Relaxed structures from a DFT study of a free-standing (101) film of 5 cation layers cut from tetragonal (P42/nmc) HfO2; indexed on a 3.6 × 3.6 × 5.2 Å cell, with 4 H2O taken up on each face per 45 Å² cell

They can include metastable forms, forms that only their symmetry keeps from distorting, and reference structures, such as a clean host or a free molecule. Many lattices were held, and may come from another functional. Learned potentials proposed many of the starting structures, and made any amorphous part.

A film (16 H, 20 Hf and 48 O atoms), relaxed in r2SCAN+rVV10:
84
Lattice="7.1306 0 0 3.5653 6.2695 0 0 0 34.6" pbc="T T F"
H 0.628 0.356 6.989
O 0.308 0.338 7.894
H 1.073 0.679 8.476
H 3.458 5.158 8.542
H 6.115 1.479 8.788
O 3.062 4.368 9.01
H 9.235 4.521 8.998
H 2.676 1.919 9.102
O 2.152 1.183 9.445
O 5.583 1.904 9.476
H 3.485 0.081 9.685
H 5.494 3.379 9.879
O 7.755 5.897 10.203
O 5.394 4.175 10.502
O 0.107 0.11 10.941
O 8.762 3.495 10.92
Hf 5.355 1.097 11.324
Hf 3.436 4.365 11.291
Hf 1.598 1.465 11.45
O 3.653 2.171 11.625
Hf 7.121 4.48 11.651
O 6.845 2.392 12.073
O 8.903 5.56 12.406
O 5.902 6.016 12.404
O 3.987 4.217 13.253
O 1.72 1.907 13.639
O 5.209 1.51 13.783
O 7.167 4.334 13.766
Hf 6.962 2.368 14.329
Hf 5.321 5.527 14.328
Hf 3.511 2.533 14.421
Hf 8.74 5.709 14.454
O 7.123 0.184 14.813
O 3.415 0.317 15.038
O 5.297 3.671 15.29
O 9.267 3.916 15.289
O 7.216 2.314 16.365
O 3.579 2.342 16.517
O 5.302 5.819 16.711
O 8.869 5.979 16.716
Hf 3.474 0.465 17.333
Hf 7.132 0.479 17.329
Hf 5.304 3.614 17.334
Hf 8.967 3.589 17.297
O 7.153 4.391 17.9
O 3.568 4.523 17.942
O 1.76 1.722 18.15
O 5.331 1.76 18.26
O 3.257 0.189 19.363
O 7.184 0.388 19.37
O 9.02 3.752 19.612
O 5.347 3.891 19.796
Hf 1.82 1.526 20.239
Hf 7.281 4.65 20.182
Hf 5.491 1.68 20.304
Hf 3.567 4.791 20.328
O 7.239 2.549 20.896
O 8.891 6.005 20.904
O 3.62 2.193 20.982
O 4.94 6.096 21.389
O 2.996 4.302 22.245
O 7.141 4.768 22.21
O 5.591 1.689 22.577
O 1.685 1.911 22.994
Hf 8.944 5.86 23.043
Hf 3.728 2.584 23.19
Hf 7.108 2.986 23.184
Hf 5.384 5.969 23.389
O 3.677 0.557 23.728
O 5.249 3.929 23.722
O 10.628 6.213 24.101
O 8.24 4.403 24.435
H 6.915 1.149 25.012
H 8.937 3.937 24.951
O 6.973 2.152 25.212
O 3.175 2.868 25.211
H 2.684 2.106 25.544
H 6.834 5.65 25.583
O 5.889 5.863 25.672
H 6.297 2.498 25.836
H 4.287 3.241 26.131
H 5.498 5.064 26.103
O 5.121 3.481 26.69
H 4.887 3.345 27.611

A film (16 H, 20 Hf and 48 O atoms), relaxed in r2SCAN+rVV10:
84
Lattice="7.1306 0 0 3.5653 6.2695 0 0 0 34.6" pbc="T T F"
H 0.45 0.723 7.018
O 7.348 0.591 7.94
H 1.054 0.831 8.496
H 3.409 5.281 8.527
H 6.179 1.58 8.793
O 3.02 4.48 8.958
H 9.204 4.687 9.043
H 2.66 1.964 9.082
O 2.166 1.203 9.414
O 5.503 1.925 9.418
H 5.559 2.928 9.618
H 3.533 0.137 9.677
O 7.796 5.941 10.192
O 5.41 4.138 10.524
O 0.095 0.145 10.906
O 8.79 3.516 10.895
Hf 3.521 4.372 11.236
Hf 5.363 1.084 11.441
Hf 1.613 1.49 11.436
O 3.657 2.164 11.618
Hf 7.092 4.483 11.585
O 6.876 2.386 12.051
O 8.902 5.569 12.416
O 5.915 6.045 12.389
O 3.98 4.238 13.234
O 1.723 1.9 13.636
O 5.225 1.52 13.726
O 7.15 4.338 13.729
Hf 6.977 2.388 14.316
Hf 5.333 5.541 14.301
Hf 3.518 2.547 14.391
Hf 8.748 5.695 14.443
O 7.122 0.186 14.814
O 3.439 0.324 15.017
O 5.293 3.673 15.263
O 9.238 3.897 15.265
O 7.183 2.316 16.356
O 3.579 2.347 16.484
O 5.321 5.816 16.683
O 8.877 5.96 16.71
Hf 3.491 0.474 17.315
Hf 7.151 0.466 17.294
Hf 5.321 3.602 17.307
Hf 8.98 3.592 17.286
O 7.16 4.378 17.89
O 3.585 4.522 17.917
O 1.763 1.72 18.118
O 5.294 1.752 18.243
O 3.237 0.173 19.336
O 7.181 0.393 19.338
O 9.033 3.745 19.584
O 5.35 3.883 19.784
Hf 1.824 1.521 20.211
Hf 7.29 4.643 20.157
Hf 5.496 1.679 20.283
Hf 3.574 4.796 20.3
O 7.247 2.548 20.873
O 8.889 6 20.872
O 3.62 2.171 20.963
O 4.929 6.098 21.366
O 2.992 4.294 22.212
O 7.137 4.769 22.184
O 5.596 1.683 22.549
O 1.685 1.905 22.98
Hf 8.946 5.855 23.015
Hf 3.729 2.579 23.164
Hf 7.109 2.984 23.158
Hf 5.387 5.967 23.365
O 3.682 0.553 23.704
O 5.248 3.924 23.693
O 10.628 6.202 24.076
O 8.241 4.399 24.409
H 8.939 3.933 24.924
H 6.914 1.142 24.983
O 6.971 2.145 25.183
O 3.176 2.866 25.185
H 2.683 2.105 25.518
H 6.836 5.648 25.555
O 5.89 5.857 25.641
H 6.295 2.49 25.808
H 4.287 3.239 26.103
H 5.5 5.057 26.073
O 5.123 3.48 26.66
H 4.89 3.348 27.582

A film (16 H, 20 Hf and 48 O atoms), relaxed in r2SCAN+rVV10:
84
Lattice="7.1306 0 0 3.5653 6.2695 0 0 0 34.6" pbc="T T F"
H 6.824 0.458 6.999
O 6.987 0.223 7.915
H 6.431 0.853 8.469
H 3.286 4.925 8.467
H 1.532 0.735 8.839
H 2.464 3.595 8.813
H 4.676 1.895 8.944
O 3.306 4.052 8.943
O 2.197 1.167 9.398
O 5.54 1.873 9.376
H 3.445 0.138 9.698
H 5.506 3.391 9.87
O 7.736 5.953 10.21
O 5.427 4.178 10.49
O 0.067 0.104 10.832
O 8.771 3.512 10.854
Hf 3.442 4.37 11.23
Hf 5.353 1.087 11.339
Hf 1.614 1.46 11.339
O 3.644 2.168 11.572
Hf 7.143 4.492 11.604
O 6.869 2.382 11.988
O 5.878 6.018 12.348
O 8.919 5.551 12.382
O 3.984 4.215 13.196
O 1.717 1.892 13.601
O 5.217 1.51 13.696
O 7.16 4.333 13.713
Hf 6.973 2.367 14.271
Hf 5.321 5.536 14.266
Hf 3.509 2.53 14.36
Hf 8.744 5.701 14.422
O 7.118 0.18 14.779
O 3.427 0.318 14.981
O 5.288 3.672 15.228
O 9.255 3.904 15.237
O 7.186 2.315 16.313
O 3.577 2.34 16.459
O 5.316 5.819 16.657
O 8.87 5.966 16.678
Hf 3.481 0.471 17.293
Hf 7.144 0.474 17.272
Hf 5.318 3.604 17.266
Hf 8.98 3.596 17.251
O 7.157 4.374 17.867
O 3.584 4.523 17.884
O 1.753 1.727 18.091
O 5.306 1.759 18.214
O 3.224 0.172 19.309
O 7.178 0.39 19.314
O 9.041 3.758 19.558
O 5.343 3.89 19.764
Hf 7.287 4.636 20.139
Hf 1.824 1.538 20.184
Hf 5.504 1.699 20.257
Hf 3.576 4.802 20.266
O 7.251 2.56 20.807
O 8.869 6.007 20.833
O 3.622 2.186 20.945
O 4.93 6.111 21.337
O 3.004 4.328 22.197
O 7.135 4.776 22.188
O 5.622 1.679 22.521
O 1.686 1.901 22.947
Hf 8.913 5.861 22.944
Hf 3.742 2.606 23.141
Hf 7.115 2.971 23.266
Hf 5.468 5.971 23.301
O 3.702 0.576 23.67
O 5.234 3.959 23.655
O 3.512 6.168 24.09
O 8.277 4.444 24.392
H 6.979 0.695 24.715
H 8.98 3.989 24.91
O 6.897 2.166 25.117
O 3.184 2.884 25.145
H 2.664 2.146 25.489
H 6.802 5.81 25.592
O 5.845 5.969 25.584
H 6.364 2.592 25.805
H 4.266 3.387 26.114
H 5.448 5.18 26.051
O 5.031 3.726 26.696
H 4.712 3.704 27.601

A film (16 H, 20 Hf and 48 O atoms), relaxed in r2SCAN+rVV10:
84
Lattice="7.1306 0 0 3.5653 6.2695 0 0 0 32.2" pbc="T T F"
O 3.012 3.288 6.995
H 5.341 0.943 7.169
H 3.865 2.841 7.193
H 3.096 4.182 7.354
H 7.942 3.398 7.487
H 6.434 2.884 7.62
O 5.229 1.707 7.744
H 2.088 1.81 7.685
O 7.069 3.621 7.836
H 0.345 0.093 8.319
O 1.786 1.087 8.264
H 3.205 0.045 8.43
O 10.319 5.939 8.832
O 7.387 6.022 9.136
O 5.141 3.513 9.563
Hf 5.281 1.246 9.773
O 8.913 3.509 9.834
Hf 6.962 4.211 10.077
Hf 1.792 1.442 10.281
Hf 3.489 4.463 10.291
O 6.992 2.033 10.56
O 3.659 1.943 10.849
O 5.234 5.745 10.92
O 9.122 5.88 11.08
O 7.056 4.252 12.107
O 3.59 4.253 12.302
O 1.729 1.636 12.489
O 5.37 1.571 12.824
Hf 5.341 5.562 13.037
Hf 8.955 5.674 13.094
Hf 3.563 2.374 13.158
Hf 7.113 2.483 13.236
O 3.517 0.132 13.668
O 7.195 0.146 13.742
O 5.422 3.792 14.047
O 8.835 3.773 14.007
O 3.567 2.304 15.187
O 7.126 2.298 15.249
O 8.923 5.908 15.497
O 5.346 5.868 15.56
Hf 3.558 0.435 16.114
Hf 7.145 0.433 16.142
Hf 5.359 3.629 16.085
Hf 8.903 3.632 16.057
O 7.136 4.466 16.638
O 3.56 4.426 16.703
O 1.791 1.767 16.95
O 5.352 1.761 17.013
O 3.495 0.273 18.152
O 7.214 0.291 18.192
O 5.401 3.934 18.533
O 8.852 3.92 18.458
Hf 1.803 1.583 18.962
Hf 5.354 1.692 19.042
Hf 3.526 4.661 19.106
Hf 7.141 4.774 19.164
O 3.546 2.494 19.375
O 7.188 2.429 19.712
O 8.893 6.082 19.897
O 5.428 6.085 20.094
O 3.361 4.455 21.12
O 7.249 4.591 21.28
O 5.258 2.122 21.351
O 1.924 2.034 21.642
Hf 7.125 2.624 21.919
Hf 8.994 5.873 21.909
Hf 5.521 6.125 22.123
O 7.136 0.557 22.366
Hf 3.636 2.82 22.428
O 3.777 0.553 22.638
O 5.096 4.313 23.063
O 9.293 4.397 23.369
H 5.712 4.021 23.77
O 7.13 2.977 23.937
H 8.571 3.974 23.881
O 1.848 0.444 24.365
H 6.828 2.254 24.515
O 3.687 2.359 24.457
H 2.483 1.182 24.58
H 0.975 0.667 24.714
H 9.384 6.152 24.844
H 5.05 1.223 25.007
H 3.574 3.123 25.032
O 5.903 0.775 25.205

A film (16 H, 20 Hf and 48 O atoms), relaxed in r2SCAN+rVV10:
84
Lattice="7.1306 0 0 3.5653 6.2695 0 0 0 31.8" pbc="T T F"
H 2.174 1.084 7.021
H 4.611 3.927 7.379
H 7.877 2.79 7.542
H 3.139 3.376 7.492
O 2.178 1.828 7.631
O 3.712 4.166 7.636
H 6.323 2.59 7.742
H 4.203 1.734 7.755
O 7.047 3.259 7.81
H 6.863 0.138 8.016
O 5.051 1.372 8.048
H 7.32 6.218 8.235
O 7.161 0.224 8.929
O 6.641 5.892 8.85
O 9.107 3.512 9.506
Hf 1.895 1.34 9.707
O 5.336 3.537 9.825
Hf 7.292 4.258 10.002
Hf 3.645 4.607 10.022
Hf 5.485 1.447 10.106
O 7.336 2.16 10.638
O 3.558 1.736 10.687
O 8.898 5.745 10.723
O 5.043 5.951 10.92
O 3.423 4.198 11.989
O 7.091 4.372 12.004
O 5.451 1.607 12.315
O 1.815 1.582 12.691
Hf 8.953 5.579 12.862
Hf 5.389 5.691 12.942
Hf 3.645 2.399 12.959
Hf 7.199 2.507 13.006
O 7.107 0.092 13.547
O 3.661 0.168 13.544
O 5.331 3.762 13.792
O 8.807 3.821 13.857
O 3.566 2.329 15.007
O 7.114 2.288 15.017
O 5.352 5.901 15.278
O 8.939 5.882 15.39
Hf 3.584 0.443 15.901
Hf 7.143 0.449 15.941
Hf 5.335 3.624 15.862
Hf 8.895 3.623 15.894
O 7.108 4.461 16.399
O 3.558 4.439 16.524
O 1.788 1.74 16.796
O 5.378 1.784 16.783
O 3.688 0.245 17.938
O 7.152 0.309 18.013
O 5.374 3.99 18.246
O 8.815 3.9 18.257
Hf 5.281 1.558 18.794
Hf 1.701 1.676 18.843
Hf 3.522 4.646 18.854
Hf 7.091 4.764 18.942
O 3.536 2.488 19.102
O 7.024 2.469 19.487
O 8.957 5.965 19.799
O 5.506 6.151 19.814
O 3.882 4.388 20.875
O 1.792 2.344 21.109
O 7.149 4.598 21.082
O 5.143 1.91 21.162
Hf 6.995 2.625 21.693
Hf 5.271 5.733 21.778
Hf 8.751 6.086 21.8
O 7.146 0.535 21.972
Hf 3.455 2.734 22.092
O 3.371 0.564 22.296
O 5.32 3.846 22.871
O 9.41 4.453 22.95
H 8.728 4.123 23.56
O 7.434 2.702 23.75
H 5.616 3.932 23.785
O 5.433 0.818 23.989
H 8.282 2.34 24.044
H 6.158 1.485 24.059
O 3.172 2.246 24.169
O 5.202 6.172 24.163
H 2.208 0.693 24.308
H 4.603 1.287 24.257
H 0.737 0.142 24.418
H 3.176 2.991 24.779

A film (16 H, 20 Hf and 48 O atoms), relaxed in r2SCAN+rVV10:
84
Lattice="7.1306 0 0 3.5653 6.2695 0 0 0 31.9" pbc="T T F"
H 1.805 1.113 7.002
H 7.86 2.898 7.619
H 2.966 3.622 7.561
H 4.395 1.073 7.742
O 1.894 1.8 7.668
H 6.303 2.937 7.675
H 4.364 3.12 7.844
O 7.085 3.505 7.82
O 3.842 3.98 7.783
H 6.494 5.575 8.014
H 6.87 0.186 8.054
O 5.059 1.678 8.087
O 6.718 5.957 8.871
O 7.117 0.185 8.983
O 9.1 3.524 9.566
Hf 1.872 1.355 9.736
O 5.372 3.564 9.938
Hf 5.475 1.461 10.147
Hf 7.313 4.299 10.082
Hf 3.658 4.588 10.069
O 3.548 1.749 10.713
O 7.331 2.175 10.663
O 8.877 5.763 10.791
O 5.045 5.97 10.963
O 3.429 4.215 12.046
O 7.105 4.376 12.083
O 5.443 1.625 12.358
O 1.811 1.59 12.732
Hf 8.947 5.586 12.931
Hf 3.635 2.413 13.013
Hf 5.379 5.697 12.984
Hf 7.192 2.504 13.062
O 7.105 0.115 13.595
O 3.649 0.18 13.593
O 5.327 3.77 13.847
O 8.83 3.814 13.911
O 3.574 2.331 15.064
O 7.118 2.296 15.07
O 5.347 5.898 15.33
O 8.937 5.886 15.419
Hf 3.578 0.442 15.943
Hf 5.332 3.628 15.913
Hf 8.894 3.618 15.946
Hf 7.139 0.45 15.99
O 7.111 4.462 16.45
O 3.552 4.442 16.574
O 1.787 1.735 16.842
O 5.391 1.779 16.829
O 3.687 0.244 17.976
O 7.16 0.303 18.062
O 8.816 3.886 18.307
O 5.374 3.982 18.288
Hf 5.285 1.554 18.834
Hf 1.702 1.671 18.89
Hf 3.523 4.636 18.904
Hf 7.091 4.762 18.981
O 3.54 2.479 19.147
O 7.023 2.457 19.544
O 8.946 5.957 19.824
O 5.519 6.149 19.861
O 3.894 4.366 20.921
O 7.167 4.584 21.122
O 5.143 1.893 21.235
O 1.801 2.349 21.177
Hf 7 2.61 21.75
Hf 5.256 5.748 21.83
Hf 8.725 6.051 21.822
O 7.11 0.511 21.952
Hf 3.476 2.722 22.163
O 3.37 0.557 22.341
O 5.362 3.879 22.918
O 9.345 4.399 23.027
O 7.432 2.397 23.807
H 5.61 3.877 23.848
H 9.582 4.78 23.881
O 1.495 0.083 24.116
O 5.394 0.585 24.074
H 0.984 0.948 24.051
H 6.177 1.15 24.223
O 3.448 2.278 24.234
H 8.105 2.994 24.151
H 2.375 0.431 24.341
H 4.617 1.19 24.278
H 3.539 2.966 24.898

A film (16 H, 20 Hf and 48 O atoms), relaxed in r2SCAN+rVV10:
84
Lattice="7.1306 0 0 3.5653 6.2695 0 0 0 33" pbc="T T F"
H 3.631 4.917 6.986
O 3.382 5.852 7.015
H 0.634 0.117 7.155
H 5.561 0.653 7.919
H 7.968 2.096 7.999
H 2.719 2.639 8.048
O 1.435 1.353 8.146
H 4.23 2.568 8.243
O 3.485 3.229 8.248
O 5.029 1.102 8.59
H 3.403 5.793 8.694
H 7.103 6.088 8.716
O 6.456 5.671 9.311
O 3.481 5.816 9.683
O 8.467 3.264 9.959
Hf 1.54 0.972 10.205
O 5.19 3.293 10.375
Hf 3.185 3.876 10.514
Hf 5.253 1.173 10.623
O 3.286 1.75 10.762
Hf 6.883 4.262 10.799
O 8.573 5.533 11.336
O 7.087 1.655 11.355
O 5.467 5.704 11.655
O 3.11 3.869 12.499
O 7.13 3.996 12.835
O 5.023 1.467 12.871
Hf 8.784 5.308 13.409
O 1.714 1.486 13.485
Hf 6.878 2.066 13.573
Hf 5.345 5.619 13.668
O 10.515 6.199 13.822
Hf 3.447 2.377 13.896
O 5.093 3.697 14.431
O 7.196 6.213 14.408
O 9.142 3.828 14.796
O 6.745 2.013 15.576
O 3.67 2.168 15.952
O 5.141 5.916 15.95
Hf 5.335 3.476 16.486
O 8.954 5.919 16.533
Hf 3.424 0.23 16.651
Hf 9.043 3.786 16.811
O 7.069 4.364 16.901
Hf 7.117 0.537 16.981
O 1.621 1.862 17.537
O 3.759 4.405 17.505
O 5.682 1.986 17.879
O 3.292 0.169 18.665
O 8.833 4.142 19.043
O 7.317 0.335 19.057
Hf 1.894 1.604 19.571
O 5.513 4.08 19.618
Hf 3.556 4.666 19.799
Hf 5.582 1.951 19.883
O 3.613 2.529 19.944
Hf 7.232 4.983 20.078
O 7.46 2.59 20.551
O 5.273 0.052 20.669
O 2.181 0.117 20.965
O 3.368 4.558 21.808
O 5.405 2.429 22.092
O 7.379 4.777 22.195
O 2.115 2.243 22.654
Hf 7.304 2.774 22.731
Hf 9.163 6.012 22.684
Hf 2.213 0.12 22.983
O 7.299 0.712 23.09
Hf 3.836 3.046 23.286
O 4.048 0.796 23.489
O 5.167 4.619 23.895
O 9.473 4.63 24.216
H 5.834 4.253 24.526
O 7.185 3.203 24.721
H 8.729 4.195 24.68
O 2.048 0.703 25.204
H 6.942 2.474 25.32
O 3.901 2.588 25.318
H 2.676 1.444 25.436
H 6.061 0.074 25.59
H 1.176 0.882 25.581
H 5.28 1.39 25.844
H 3.796 3.355 25.89
O 6.137 0.942 26.014
